Relaxed structures from a DFT study of these cases:
- an O vacancy with added N near the interface of amorphous HfO2 on amorphous InGa3Zn2O8
- an O vacancy near the interface of amorphous HfO2 on amorphous InGa3Zn2O8

They can include metastable forms and reference structures, such as a clean host or a free molecule. Learned potentials proposed many of the starting structures, and made any amorphous part.

A periodic cell (Ga30Hf40In10NO159Zn20, charge +3), relaxed in r2SCAN:
260
Lattice="11 0 0 0 11 0 0 0 25.96" pbc="T T T"
O 6.371 8.367 -0.001
Ga 0.911 4.91 0.181
O 0.654 1.438 0.49
Ga 1.874 9.396 0.57
O 4.588 5.75 0.737
O 4.455 10.946 0.651
O 0.617 8.068 0.818
O 3.501 8.462 0.907
Zn 4.879 1.858 0.962
O 10.336 5.869 0.959
In 9.73 2.416 1.05
O 7.753 9.946 1.351
O 1.908 5.593 1.646
O 7.289 5.859 1.725
Zn 7.338 0.823 1.801
Zn 7.188 7.956 1.793
In 9.832 9.83 1.898
O 1.052 10.386 1.944
Zn 5.791 4.575 2.018
O 3.259 1.964 2.119
O 6.297 2.62 2.122
Ga 4.621 9.769 2.106
Ga 1.464 1.331 2.209
Ga 0.561 6.816 2.297
Zn 2.751 3.851 2.352
In 3.539 6.805 2.432
O 9.156 7.786 2.373
O 9.379 0.882 2.522
O 8.996 3.697 2.515
O 0.893 3.151 2.601
Ga 9.019 5.568 2.551
O 5.37 8.089 2.803
O 5.866 0.051 3.081
O 1.749 7.871 3.241
O 4.24 4.751 3.292
O 3.4 10.15 3.434
Zn 7.614 2.949 3.574
O 10.714 5.774 3.589
Zn 4.11 0.994 3.681
Ga 1.54 9.709 3.718
O 1.23 0.745 4.091
Ga 0.436 4.144 4.109
O 10.37 9.643 4.065
O 8.293 5.999 4.312
In 9.164 7.903 4.54
In 10.142 0.823 4.56
Ga 6.817 10.606 4.578
O 3.747 6.899 4.659
Ga 5.6 7.804 4.66
O 7.204 8.832 4.73
O 8.121 0.851 5.106
O 10.408 2.956 5.109
O 6.778 3.508 5.14
O 1.952 4.624 5.15
Ga 3.787 5.024 5.099
O 3.752 1.869 5.291
Ga 7.397 5.141 5.633
O 1.748 9.426 5.593
O 6.001 6.333 5.69
Ga 2.86 8.021 5.824
O 5.951 0.147 6.125
In 1.991 1.102 6.078
Zn 5.242 2.704 6.111
O 4.646 8.636 6.297
O 9.87 7.804 6.511
O 10.849 0.311 6.63
Zn 0.085 9.3 6.616
O 4.341 4.373 6.764
Ga 7.553 1 6.907
Ga 10.567 3.196 6.927
Zn 1.721 5.032 7.079
O 2.14 7.101 7.22
Ga 4.747 10.275 7.161
O 10.799 4.966 7.331
O 1.276 2.598 7.367
O 8.143 5.185 7.356
Zn 5.806 7.221 7.352
O 3.071 10.94 7.527
O 6.413 2.262 7.638
Ga 9.617 6.359 7.618
O 9.209 2.207 7.736
O 8.316 10.685 8.032
Ga 10.001 0.484 8.369
O 7.266 7.657 8.482
In 7.793 3.547 8.725
Ga 4.412 4.442 8.684
O 0.321 9.778 8.656
O 4.679 6.505 8.76
O 5.65 10.29 8.783
O 2.559 4.924 8.902
Ga 2.912 6.971 8.867
Ga 2.138 10.339 9.009
Ga 7.402 9.367 9.117
Zn 1.947 2.618 9.174
Zn 5.53 1.373 9.275
O 4.004 2.696 9.398
O 10.08 6.899 9.389
O 6.116 4.523 9.672
O 3.242 8.979 9.669
Ga 10.56 8.635 9.979
O 2.001 0.804 10.096
O 7.26 1.881 10.087
In 6.318 6.63 10.21
O 9.976 0.936 10.271
O 0.585 3.522 10.303
O 1.834 6.882 10.326
O 8.877 9.332 10.377
O 8.762 4.162 10.607
Ga 4.781 9.829 10.603
Ga 1.492 5.072 10.751
O 6.355 8.831 10.809
Ga 9.44 5.87 10.858
O 5.026 0.579 11.076
Ga 8.274 0.76 11.117
Zn 0.668 0.185 11.321
O 0.786 9.202 11.284
In 3.749 2.176 11.526
Zn 6.896 3.384 11.483
O 8.001 6.771 11.493
Ga 2.365 8.208 11.545
In 10.197 2.835 11.699
O 2.779 4.141 11.747
O 4.887 6.521 11.754
O 10.944 5.768 11.933
Ga 8.03 8.645 12.082
O 3.857 9.174 12.214
O 8.135 2.126 12.542
Ga 4.138 5.065 12.488
O 7.969 10.602 12.516
O 5.306 3.563 12.614
O 0.017 0.989 12.915
O 2.218 6.882 12.88
O 2.963 0.987 13.004
Zn 5.279 7.909 13.019
O 9.762 8.403 13.055
Hf 0.107 6.98 13.633
O 7.021 8.256 13.638
Zn 9.914 10.241 13.589
N 10.653 3.623 13.776
Zn 3.932 10.349 13.758
O 0.823 3.431 14.033
Hf 7.306 0.951 14.132
Hf 1.575 1.134 14.429
O 4.053 5.325 14.362
Zn 7.881 6.854 14.527
O 1.326 8.441 14.539
O 9.605 6 14.618
O 7.181 4.892 14.825
Hf 2.9 7.029 14.802
O 5.717 2.03 14.937
O 4.554 8.16 14.878
O 5.626 10.61 14.916
Hf 5.45 3.99 14.996
O 0.11 10.679 15.106
O 8.453 10.724 15.141
O 8.585 2.304 15.195
O 1.19 5.902 15.177
O 2.74 10.72 15.396
O 3.002 2.367 15.548
Hf 9.088 4.264 15.546
O 0.465 1.914 15.993
Hf 9.733 0.9 16.219
Hf 4.455 0.864 16.263
Hf 5.989 8.915 16.259
O 7.615 7.561 16.391
Hf 1.069 9.408 16.372
O 2.404 7.645 16.743
O 10.851 4.224 16.848
O 10.628 7.909 16.766
O 5.42 4.159 16.97
Hf 0.74 6.196 17.123
Hf 1.778 2.965 17.151
O 8.338 4.616 17.35
O 4.636 9.948 17.399
O 5.254 7.392 17.51
O 5.907 1.299 17.611
O 10.15 10.365 17.576
Hf 6.723 5.87 17.813
Hf 8.912 8.498 17.843
O 7.293 9.777 17.831
O 9.361 1.897 17.946
O 3.426 1.92 17.969
O 2.115 4.856 17.992
O 2.057 10.088 17.98
Hf 3.523 8.249 18.425
O 0.927 1.869 18.648
Hf 5.269 2.972 18.783
Hf 10.027 3.736 18.826
O 10.67 5.795 18.866
O 8.053 6.953 18.876
O 1.551 7.593 19.072
Hf 6.483 0.136 19.293
Hf 10.118 0.527 19.307
Hf 2.672 0.528 19.4
O 5.952 4.939 19.369
O 10.019 8.447 19.577
O 3.744 6.566 19.675
O 6.921 2.226 19.78
O 4.67 1.004 19.996
O 8.707 4.546 20.032
Hf 1.746 5.706 19.971
O 3.43 9.558 20.047
O 8.392 10.874 20.124
O 0.634 3.99 20.302
O 0.774 10.835 20.258
O 4.19 3.497 20.417
O 9.817 2.181 20.515
Hf 9.413 6.469 20.459
Hf 0.803 8.803 20.594
O 6.188 9.82 20.92
O 2.369 1.687 21.146
Hf 4.727 5.396 21.144
Hf 7.7 3.296 21.346
O 0.359 6.8 21.316
O 8.121 7.704 21.411
Hf 0.559 2.387 21.561
O 2.639 5.603 21.757
O 6.629 4.928 21.922
Hf 4.402 9.095 21.858
Hf 8.099 9.654 21.851
Hf 4.244 2.074 22.011
O 5.318 7.221 22.015
O 10.267 9.494 21.967
O 2.307 8.467 22.064
O 9.089 5.535 22.354
O 4.245 0.01 22.515
O 6.274 2.182 22.483
O 4.269 4.021 22.887
Hf 7.24 6.663 22.945
O 8.741 2.814 23.014
Hf 1.687 6.814 23.102
O 0.53 3.523 23.169
O 0.435 0.984 23.266
O 7.219 8.721 23.513
O 8.687 10.793 23.506
Hf 10.673 10.203 23.776
Hf 9.67 4.429 23.936
O 3.214 1.771 24.032
O 0.402 8.27 23.99
O 4.283 8.955 24.017
Hf 7.155 2.191 24.414
O 3.159 6.378 24.404
O 0.356 5.837 24.502
O 5.852 5.966 24.472
O 6.114 0.327 24.638
O 8.601 6.488 24.645
Hf 3.979 10.905 24.56
Hf 1.314 2.196 24.711
Hf 4.192 4.491 24.783
O 1.966 10.412 25.013
O 8.082 3.906 25.142
Hf 7.526 9.979 25.183
O 5.47 3.011 25.388
Hf 10.25 7.402 25.412
Hf 4.69 7.489 25.354
O 2.386 3.846 25.54
O 9.63 9.424 25.512
O 10.728 3.534 25.553
Zn 7.274 5.512 25.817
O 8.228 1.234 25.904

A periodic cell (Ga30Hf40In10NO159Zn20, charge +4, net moment 1 μB), relaxed in r2SCAN:
260
Lattice="11 0 0 0 11 0 0 0 25.96" pbc="T T T"
O 6.366 8.377 -0.001
Ga 0.902 4.91 0.192
O 0.649 1.443 0.497
Ga 1.87 9.399 0.575
O 4.584 5.748 0.734
O 4.452 10.947 0.651
O 0.61 8.073 0.83
O 3.497 8.464 0.911
Zn 4.878 1.858 0.967
O 10.334 5.869 0.965
In 9.725 2.416 1.056
O 7.755 9.948 1.351
O 1.906 5.597 1.651
O 7.285 5.86 1.728
Zn 7.338 0.823 1.808
Zn 7.186 7.958 1.792
In 9.833 9.83 1.904
O 1.05 10.391 1.947
Zn 5.791 4.576 2.024
O 3.257 1.967 2.121
O 6.297 2.62 2.125
Ga 4.619 9.769 2.107
Ga 1.463 1.336 2.215
Ga 0.562 6.819 2.307
Zn 2.749 3.853 2.36
In 3.537 6.806 2.436
O 9.152 7.787 2.375
O 9.374 0.882 2.527
O 8.995 3.7 2.518
O 0.891 3.156 2.608
Ga 9.018 5.57 2.556
O 5.369 8.087 2.8
O 5.867 0.049 3.082
O 4.241 4.75 3.295
O 1.75 7.874 3.255
O 3.398 10.153 3.434
Zn 7.611 2.955 3.575
O 10.713 5.778 3.597
Zn 4.113 0.996 3.678
Ga 1.539 9.714 3.719
O 1.228 0.749 4.091
Ga 0.434 4.147 4.118
O 10.376 9.641 4.07
O 8.293 5.997 4.318
In 9.165 7.902 4.542
In 10.142 0.828 4.562
Ga 6.815 10.598 4.578
O 3.751 6.896 4.661
Ga 5.603 7.795 4.655
O 7.204 8.825 4.734
O 8.125 0.835 5.115
O 10.407 2.961 5.122
Ga 3.79 5.02 5.103
O 6.795 3.494 5.158
O 1.953 4.63 5.16
O 3.761 1.86 5.295
Ga 7.401 5.135 5.638
O 1.762 9.444 5.599
O 6 6.324 5.689
Ga 2.861 8.025 5.815
O 5.952 0.139 6.129
In 1.998 1.09 6.072
Zn 5.252 2.692 6.113
O 4.645 8.635 6.298
O 9.873 7.807 6.516
O 10.851 0.3 6.627
Zn 0.09 9.298 6.606
O 4.353 4.362 6.762
Ga 7.554 0.977 6.907
Ga 10.58 3.2 6.939
Zn 1.716 5.067 7.078
O 2.141 7.118 7.222
Ga 4.741 10.271 7.161
Zn 5.814 7.228 7.342
O 1.282 2.579 7.364
O 10.803 4.972 7.35
O 8.147 5.179 7.365
Ga 9.615 6.364 7.621
O 3.077 10.959 7.551
O 6.425 2.24 7.651
O 9.236 2.203 7.769
O 8.327 10.675 8.037
Ga 10.014 0.471 8.361
O 7.276 7.646 8.48
In 7.793 3.532 8.719
Ga 4.416 4.435 8.673
O 0.318 9.804 8.682
O 4.686 6.509 8.751
O 5.655 10.26 8.781
O 2.575 4.94 8.9
Ga 2.926 7 8.864
Ga 2.138 10.369 9.029
Ga 7.394 9.359 9.098
Zn 1.974 2.608 9.15
Zn 5.552 1.361 9.278
O 4.01 2.685 9.39
O 10.071 6.927 9.395
O 6.119 4.498 9.663
O 3.227 8.988 9.671
Ga 10.543 8.66 9.992
O 7.292 1.839 10.117
O 2.01 0.813 10.155
O 0.585 3.565 10.209
In 6.311 6.599 10.19
O 9.99 0.895 10.299
O 1.839 6.896 10.322
O 8.848 9.356 10.4
O 8.772 4.151 10.609
Ga 4.774 9.808 10.6
Ga 1.522 5.075 10.707
Ga 9.448 5.871 10.848
O 6.343 8.802 10.818
O 5.039 0.557 11.054
Ga 8.282 0.676 11.142
O 0.753 9.206 11.334
Zn 0.665 0.164 11.409
In 3.718 2.116 11.499
In 10.203 2.781 11.508
Zn 6.906 3.326 11.498
O 7.986 6.739 11.473
Ga 2.346 8.206 11.555
O 2.768 4.105 11.737
O 4.876 6.484 11.738
O 10.955 5.755 11.908
Ga 7.967 8.602 12.053
O 3.85 9.146 12.21
Ga 4.147 5.017 12.468
O 8.214 2.091 12.55
O 5.319 3.534 12.621
O 7.973 10.558 12.583
O 0.292 1.422 12.802
O 2.195 6.868 12.888
Zn 5.267 7.861 13.006
O 3.09 0.94 13.064
O 9.698 8.263 13.072
Hf 0.119 6.924 13.63
O 7.009 8.205 13.643
N 10.721 3.735 13.78
Zn 3.964 10.269 13.8
O 0.855 3.863 13.913
Zn 9.668 9.921 13.911
Hf 7.3 0.966 14.149
O 4.034 5.329 14.345
Hf 1.635 1.141 14.407
Zn 7.892 6.792 14.512
O 1.288 8.428 14.53
O 9.618 5.854 14.586
Hf 2.895 7.037 14.802
O 5.717 2.028 14.944
O 7.139 4.887 14.87
O 4.525 8.201 14.854
O 5.65 10.607 14.934
Hf 5.404 3.983 15.015
O 0.09 10.717 14.994
O 8.55 2.299 15.222
O 1.193 5.901 15.207
O 8.417 10.729 15.229
O 2.715 10.7 15.424
O 2.998 2.391 15.516
Hf 9.005 4.233 15.663
O 0.458 2.024 15.866
Hf 9.774 0.95 16.205
Hf 4.467 0.85 16.274
Hf 5.998 8.914 16.258
O 7.622 7.56 16.367
Hf 1.059 9.432 16.35
O 2.382 7.671 16.731
O 10.602 7.909 16.736
O 10.805 4.245 16.875
O 5.365 4.162 16.988
Hf 1.778 2.978 17.142
Hf 0.729 6.223 17.159
O 8.245 4.608 17.396
O 4.634 9.955 17.396
O 5.229 7.397 17.489
O 10.194 10.38 17.515
O 5.905 1.3 17.609
Hf 6.666 5.882 17.844
Hf 8.899 8.489 17.841
O 7.284 9.762 17.831
O 3.417 1.913 17.943
O 9.377 1.907 17.931
O 2.104 4.85 17.987
O 2.047 10.066 17.977
Hf 3.5 8.255 18.424
O 0.922 1.853 18.582
Hf 5.251 2.965 18.797
Hf 10.071 3.719 18.885
O 10.668 5.787 18.892
O 8.041 6.949 18.871
O 1.534 7.574 19.054
Hf 6.475 0.134 19.296
Hf 10.114 0.504 19.288
Hf 2.669 0.521 19.392
O 5.943 4.93 19.396
O 10.016 8.461 19.56
O 3.732 6.566 19.676
O 6.912 2.221 19.781
O 4.658 1.008 19.981
Hf 1.746 5.7 19.987
O 3.415 9.559 20.043
O 8.727 4.533 20.06
O 8.391 10.866 20.106
O 0.768 10.834 20.241
O 0.66 3.96 20.304
O 4.169 3.499 20.424
O 9.848 2.152 20.496
Hf 9.401 6.473 20.474
Hf 0.798 8.801 20.597
O 6.18 9.832 20.922
O 2.36 1.675 21.131
Hf 4.713 5.4 21.17
O 0.354 6.8 21.313
Hf 7.664 3.305 21.353
O 8.106 7.714 21.403
Hf 0.553 2.353 21.59
O 2.632 5.608 21.77
O 6.62 4.938 21.936
Hf 4.393 9.099 21.866
Hf 8.094 9.661 21.853
Hf 4.226 2.079 22.025
O 5.308 7.228 22.015
O 10.269 9.491 21.962
O 2.297 8.469 22.06
O 9.084 5.564 22.367
O 4.235 0.015 22.515
O 6.255 2.186 22.485
O 4.262 4.029 22.895
O 8.735 2.824 22.994
Hf 7.238 6.677 22.96
Hf 1.68 6.818 23.118
O 0.524 3.52 23.173
O 0.436 0.98 23.272
O 7.216 8.729 23.511
O 8.69 10.795 23.502
Hf 10.672 10.196 23.781
Hf 9.666 4.431 23.936
O 3.205 1.776 24.026
O 0.399 8.269 23.997
O 4.276 8.959 24.017
Hf 7.147 2.193 24.417
O 3.153 6.384 24.41
O 0.349 5.837 24.506
O 5.848 5.974 24.473
O 6.11 0.33 24.634
Hf 3.974 10.908 24.564
Hf 1.31 2.201 24.724
O 8.592 6.499 24.658
Hf 4.188 4.497 24.799
O 1.961 10.415 25.015
O 8.075 3.909 25.131
Hf 7.526 9.987 25.189
O 5.465 3.011 25.389
Hf 10.245 7.402 25.424
Hf 4.686 7.496 25.361
O 2.38 3.848 25.546
O 9.628 9.426 25.51
O 10.719 3.535 25.555
Zn 7.27 5.511 25.822
O 8.223 1.237 25.901

A periodic cell (Ga30Hf40In10NO159Zn20, charge +4, net moment 1 μB), relaxed in r2SCAN:
260
Lattice="11 0 0 0 11 0 0 0 25.96" pbc="T T T"
O 6.364 8.381 0.001
Ga 0.901 4.912 0.194
O 0.646 1.442 0.498
Ga 1.869 9.398 0.578
O 4.583 5.748 0.74
O 4.449 10.945 0.652
O 0.61 8.072 0.834
O 3.495 8.464 0.916
Zn 4.878 1.857 0.966
O 10.333 5.868 0.968
In 9.725 2.417 1.057
O 7.755 9.95 1.353
O 1.905 5.597 1.653
O 7.284 5.857 1.73
Zn 7.337 0.825 1.806
Zn 7.185 7.958 1.791
In 9.833 9.832 1.904
O 1.051 10.391 1.949
Zn 5.791 4.573 2.03
O 3.256 1.965 2.114
O 6.297 2.618 2.127
Ga 4.616 9.768 2.109
Ga 1.462 1.335 2.214
Ga 0.563 6.82 2.31
Zn 2.749 3.85 2.353
In 3.537 6.802 2.438
O 9.15 7.788 2.37
O 9.374 0.884 2.527
O 8.994 3.698 2.52
O 0.891 3.156 2.61
Ga 9.017 5.568 2.555
O 5.368 8.085 2.802
O 5.865 0.048 3.077
O 4.238 4.741 3.297
O 1.752 7.873 3.257
O 3.4 10.156 3.439
Zn 7.613 2.947 3.577
O 10.711 5.779 3.598
Zn 4.116 1 3.674
Ga 1.541 9.714 3.721
O 1.228 0.749 4.091
Ga 0.434 4.149 4.119
O 10.374 9.642 4.069
O 8.291 5.997 4.314
In 9.161 7.902 4.535
In 10.141 0.829 4.56
Ga 6.813 10.596 4.571
O 3.749 6.884 4.659
Ga 5.601 7.791 4.655
O 7.2 8.824 4.734
O 8.121 0.836 5.107
O 10.408 2.962 5.123
Ga 3.781 5.007 5.104
O 6.794 3.491 5.157
O 1.944 4.63 5.172
O 3.754 1.894 5.273
Ga 7.401 5.133 5.633
O 1.759 9.433 5.599
O 6 6.32 5.686
Ga 2.855 8.013 5.807
O 5.941 0.145 6.115
In 2 1.117 6.062
Zn 5.25 2.695 6.112
O 4.642 8.626 6.292
O 9.87 7.806 6.505
O 10.852 0.302 6.619
Zn 0.084 9.3 6.595
O 4.344 4.361 6.769
Ga 7.548 0.974 6.899
Ga 10.578 3.204 6.94
Zn 1.718 5.076 7.095
Ga 4.738 10.265 7.148
O 2.151 7.11 7.227
Zn 5.815 7.22 7.339
O 1.276 2.579 7.375
O 10.802 4.973 7.362
O 8.146 5.175 7.358
O 3.081 10.976 7.526
O 6.419 2.235 7.648
Ga 9.608 6.365 7.608
O 9.229 2.203 7.758
O 8.324 10.67 8.025
Ga 10.01 0.471 8.345
O 7.276 7.639 8.479
In 7.791 3.527 8.714
Ga 4.41 4.442 8.678
O 4.684 6.501 8.748
O 0.313 9.797 8.668
O 5.66 10.248 8.762
O 2.565 4.928 8.921
Ga 2.946 7.063 8.868
Ga 2.134 10.37 8.995
Ga 7.387 9.354 9.09
Zn 1.974 2.604 9.162
Zn 5.554 1.348 9.264
O 4.013 2.691 9.405
O 10.054 6.935 9.377
O 3.239 8.988 9.603
O 6.122 4.499 9.66
Ga 10.529 8.661 9.98
O 2.014 0.799 10.136
O 7.291 1.829 10.113
O 0.581 3.553 10.234
In 6.305 6.599 10.191
O 9.989 0.886 10.274
O 1.859 6.906 10.32
O 8.834 9.364 10.401
O 8.772 4.145 10.608
Ga 4.757 9.788 10.582
Ga 1.51 5.089 10.67
Ga 9.427 5.874 10.826
O 6.327 8.789 10.819
O 5.043 0.532 11.024
Ga 8.284 0.649 11.118
O 0.737 9.196 11.322
Zn 0.666 0.149 11.377
In 3.764 2.107 11.499
In 10.197 2.75 11.518
Zn 6.912 3.322 11.488
O 7.976 6.743 11.476
Ga 2.303 8.184 11.598
O 4.859 6.471 11.731
O 2.728 4.105 11.772
O 10.943 5.811 11.855
Ga 7.963 8.603 12.073
O 3.813 9.136 12.188
O 8.248 2.094 12.528
Ga 4.148 5.008 12.478
O 5.294 3.506 12.581
O 7.96 10.559 12.578
O 0.262 1.363 12.787
O 2.166 6.831 12.903
Zn 5.247 7.857 12.991
O 3.14 0.935 13.061
O 9.693 8.258 13.094
O 0.43 4 13.523
Hf 0.083 6.861 13.647
O 6.984 8.195 13.649
N 1.5 3.603 13.7
Zn 3.957 10.228 13.827
Zn 9.738 9.925 13.911
Hf 7.346 0.978 14.139
O 4.037 5.339 14.342
Hf 1.659 1.194 14.353
Zn 7.851 6.771 14.519
O 1.262 8.41 14.531
O 9.568 5.823 14.58
Hf 2.87 7.03 14.812
O 4.484 8.238 14.831
O 7.072 4.886 14.925
O 5.678 10.61 14.945
O 5.786 2.035 14.952
O 0.144 10.76 14.986
Hf 5.343 3.961 15.078
O 8.634 2.342 15.174
O 1.188 5.881 15.238
O 8.485 10.773 15.214
O 2.731 10.74 15.429
O 3.119 2.425 15.55
Hf 8.967 4.262 15.714
O 0.52 2.114 15.808
Hf 9.841 1.001 16.179
Hf 4.495 0.85 16.267
Hf 5.992 8.913 16.256
Hf 1.07 9.451 16.341
O 7.614 7.566 16.372
O 2.378 7.68 16.735
O 10.6 7.916 16.736
O 10.762 4.272 16.892
O 5.316 4.167 17.036
Hf 1.829 2.987 17.15
Hf 0.724 6.238 17.174
O 8.185 4.603 17.431
O 4.641 9.955 17.407
O 5.209 7.394 17.475
O 10.221 10.399 17.484
O 5.914 1.308 17.622
Hf 8.897 8.494 17.835
O 7.286 9.768 17.816
O 9.389 1.92 17.913
Hf 6.641 5.891 17.87
O 3.424 1.904 17.969
O 2.101 4.851 17.995
O 2.056 10.057 17.98
Hf 3.495 8.26 18.427
O 0.924 1.855 18.55
Hf 5.25 2.958 18.822
Hf 10.093 3.717 18.899
O 10.675 5.787 18.913
O 8.038 6.957 18.874
O 1.535 7.574 19.06
Hf 6.479 0.133 19.294
Hf 10.116 0.501 19.265
Hf 2.677 0.514 19.397
O 5.948 4.928 19.428
O 10.017 8.471 19.554
O 3.733 6.567 19.683
O 6.919 2.217 19.794
O 4.666 1.01 19.994
Hf 1.749 5.702 19.997
O 3.421 9.562 20.049
O 8.743 4.53 20.076
O 8.397 10.859 20.093
O 0.765 10.837 20.231
O 0.677 3.95 20.31
O 4.162 3.501 20.439
O 9.863 2.141 20.485
Hf 9.4 6.477 20.479
Hf 0.794 8.806 20.6
O 6.183 9.833 20.924
O 2.36 1.665 21.133
Hf 4.712 5.402 21.186
O 0.353 6.805 21.32
Hf 7.658 3.315 21.357
O 8.106 7.719 21.407
Hf 0.553 2.34 21.595
O 2.631 5.613 21.781
Hf 4.395 9.101 21.87
Hf 8.096 9.666 21.853
Hf 4.224 2.079 22.035
O 6.619 4.942 21.955
O 5.309 7.232 22.023
O 10.271 9.493 21.964
O 2.297 8.475 22.064
O 9.085 5.577 22.377
O 4.238 0.015 22.521
O 6.252 2.19 22.492
O 4.26 4.032 22.905
O 8.738 2.826 22.988
Hf 7.24 6.685 22.969
Hf 1.679 6.826 23.125
O 0.523 3.516 23.175
O 0.44 0.977 23.277
O 7.216 8.736 23.513
O 8.691 10.799 23.504
Hf 10.672 10.197 23.787
Hf 9.67 4.43 23.934
O 3.204 1.775 24.031
O 0.396 8.27 24.002
O 4.275 8.959 24.021
Hf 7.146 2.195 24.418
O 3.15 6.387 24.419
O 0.347 5.838 24.509
O 5.846 5.978 24.48
O 6.109 0.333 24.64
Hf 3.972 10.907 24.568
Hf 1.309 2.204 24.728
O 8.587 6.508 24.668
Hf 4.188 4.5 24.807
O 1.959 10.412 25.018
O 8.078 3.91 25.128
Hf 7.526 9.991 25.191
O 5.466 3.014 25.393
Hf 10.242 7.403 25.43
Hf 4.686 7.498 25.366
O 9.629 9.429 25.515
O 10.719 3.537 25.558
O 2.379 3.848 25.552
Zn 7.269 5.508 25.824
O 8.224 1.238 25.902
